Relaxed crystal structures

LiGa2Te4 (P-3m1), relaxed in r2SCAN:
{"group": "P-3m1", "cell": {"a": 4.115, "c": 14.49}, "sites": [["Li", "1a", 0, 0, 0], ["Te", "2d", "1/3", "2/3", 0.1076], ["Ga", "2d", "1/3", "2/3", 0.2825], ["Te", "2d", "1/3", "2/3", 0.632]]}

Ga5Te8 (P-42m), relaxed in r2SCAN:
{"group": "P-42m", "cell": {"a": 5.804, "c": 12.768}, "sites": [["Ga", "1a", 0, 0, 0], ["Ga", "4m", 0, 0.5, 0.2469], ["Te", "4n", 0.2694, 0.2694, 0.1127], ["Te", "4n", 0.2523, 0.2523, 0.6293]]}

CdGa4Te8 (P-42m), relaxed in r2SCAN:
{"group": "P-42m", "cell": {"a": 5.747, "c": 13.351}, "sites": [["Cd", "1a", 0, 0, 0], ["Ga", "4m", 0, 0.5, 0.2503], ["Te", "4n", 0.2783, 0.2783, 0.1248], ["Te", "4n", 0.238, 0.238, 0.6273]]}

Ir3Ga (I4/mmm), relaxed in r2SCAN:
{"group": "I4/mmm", "cell": {"a": 3.888, "c": 7.491}, "sites": [["Ga", "2a", 0, 0, 0], ["Ir", "2b", 0, 0, 0.5], ["Ir", "4d", 0, 0.5, 0.25]]}

ZnGa7Te8 (R3m), relaxed in r2SCAN:
{"group": "R3m", "cell": {"a": 8.244, "c": 25.153}, "sites": [["Zn", "3a", 0, 0, 0.048], ["Ga", "9b", 0.4974, 0.5026, 0.0453], ["Ga", "3a", 0, 0, 0.9513], ["Ga", "9b", 0.4987, 0.5013, 0.9476], ["Te", "9b", 0.1668, 0.8332, 0.0925], ["Te", "9b", 0.1659, 0.8341, 0.899], ["Te", "3a", 0, 0, 0.7577], ["Te", "3a", 0, 0, 0.5668]]}

CdGa5Te6 (Cm), relaxed in r2SCAN:
{"group": "Cm", "cell": {"a": 7.239, "b": 12.535, "c": 8.757, "beta": 105.66}, "sites": [["Cd", "2a", 0.054, 0, 0.161], ["Ga", "4b", 0.0504, 0.3331, 0.1511], ["Ga", "2a", 0.9533, 0, 0.8523], ["Ga", "4b", 0.9545, 0.3331, 0.8583], ["Te", "2a", 0.7415, 0, 0.2936], ["Te", "4b", 0.7753, 0.3224, 0.2949], ["Te", "2a", 0.5704, 0, 0.7131], ["Te", "4b", 0.5756, 0.3315, 0.7121]]}

BeGa5Te6 (Cm), relaxed in r2SCAN:
{"group": "Cm", "cell": {"a": 7.07, "b": 12.248, "c": 8.562, "beta": 105.86}, "sites": [["Be", "2a", 0.052, 0, 0.155], ["Ga", "4b", 0.0438, 0.3332, 0.1313], ["Ga", "2a", 0.9579, 0, 0.8719], ["Ga", "4b", 0.945, 0.3334, 0.8334], ["Te", "2a", 0.7685, 0, 0.2663], ["Te", "4b", 0.7489, 0.34, 0.2674], ["Te", "2a", 0.5738, 0, 0.694], ["Te", "4b", 0.5613, 0.3375, 0.6939]]}
